Relaxed surfaces of V3WTe7Se (R3m)

Miller indices refer to the conventional cell with roughly a = 3.6 Å, c = 86.0 Å. A slab's termination, or an adsorbate's site, needn't be the most stable one. Unless it was free, the lattice is the bulk crystal's, which may come from another functional.

A (0001) slab (1 Se, 7 Te, 3 V and 1 W atoms, net moment 1 μB), relaxed in r2SCAN+rVV10 with the first 6 atoms held:
12
Lattice="3.5641 0 0 -1.7821 3.0866 0 0 0 38.7699" pbc="T T F"
Te 0 2.058 14.412
W 1.782 1.029 16.2
Te 0 2.058 17.99
Te 1.782 1.029 21.477
V 0 0 23.217
Te 1.782 1.029 24.96
Te 0 0 7.367
V 0 2.058 9.111
Te 0 0 10.855
Se 0 0 28.167
V 0 2.058 29.615
Te 0 0 31.415

A (0001) slab (1 Se, 7 Te, 3 V and 1 W atoms, net moment 1 μB), relaxed in r2SCAN+rVV10 with the first 6 atoms held:
12
Lattice="3.5641 0 0 -1.7821 3.0866 0 0 0 38.7091" pbc="T T F"
Te 0 2.058 14.434
V 1.782 1.029 16.175
Te 0 2.058 17.917
Se 1.782 1.029 21.113
V 0 0 22.559
Te 1.782 1.029 24.358
Te 0 0 7.371
W 0 2.058 9.158
Te 0 0 10.947
Te 0 0 27.85
V 0 2.058 29.593
Te 0 0 31.341
